Relaxed point defects in Ca2STe (R-3m)

Each is one defect in a periodic cell, named by the atoms that it adds and removes. Nearby atoms may have rearranged, and its site needn't be the most stable one. Unless it was free, the lattice is the bulk crystal's, which may come from another functional.

One S vacancy (Ca32S15Te16), relaxed in r2SCAN+rVV10:
63
Lattice="8.474 -4.8925 -6.9812 0 9.785 -6.9812 16.9481 9.785 -6.9812" pbc="T T T"
Te 23.31 13.458 -17.47
Ca 12.714 7.34 -15.53
Ca 16.948 7.341 -15.53
Ca 21.183 7.34 -15.53
Ca 14.831 11.007 -15.53
Ca 19.065 11.007 -15.53
Ca 16.948 14.675 -15.53
S 14.832 8.563 -13.958
S 19.064 8.563 -13.958
S 16.948 12.228 -13.958
Ca 10.623 6.133 -12.396
Ca 14.841 6.116 -12.39
Ca 19.056 6.116 -12.39
Ca 23.273 6.133 -12.396
Ca 12.717 9.794 -12.39
Ca 16.948 9.785 -12.387
Ca 21.179 9.794 -12.39
Ca 14.825 13.444 -12.39
Ca 19.071 13.444 -12.39
Ca 16.948 17.088 -12.396
Te 10.586 3.673 -10.488
Te 14.831 3.668 -10.472
Te 19.066 3.668 -10.472
Te 8.474 7.331 -10.488
Te 12.711 7.339 -10.472
Te 16.948 7.346 -10.455
Te 10.592 11.01 -10.472
Te 14.836 11.004 -10.455
Te 12.709 14.677 -10.472
Ca 6.351 1.233 -8.554
Ca 10.597 1.233 -8.554
Ca 4.243 4.883 -8.554
Ca 8.474 4.892 -8.556
Ca 12.705 4.883 -8.554
Ca 6.367 8.561 -8.554
Ca 10.582 8.561 -8.554
Ca 8.474 -2.411 -8.547
Ca 2.149 8.544 -8.547
Ca 14.799 8.544 -8.547
S 6.345 -1.205 -6.981
S 10.603 -1.205 -6.981
S 4.237 2.446 -6.981
S 8.474 2.449 -6.986
S 12.711 2.446 -6.981
S 2.129 6.098 -6.981
S 6.358 6.114 -6.986
S 10.59 6.114 -6.986
S 14.819 6.098 -6.981
S 4.258 9.785 -6.981
S 8.474 9.785 -6.981
S 12.69 9.785 -6.981
Ca 8.474 0.003 -5.414
Ca 6.357 3.67 -5.413
Ca 10.591 3.67 -5.413
Ca 4.24 7.337 -5.414
Ca 8.474 7.337 -5.413
Ca 12.709 7.337 -5.414
Te 4.237 -2.446 -3.491
Te 2.112 1.219 -3.474
Te 6.356 1.225 -3.491
Te 0 4.892 -3.491
Te 4.239 4.892 -3.491
Te 8.474 4.892 -3.491
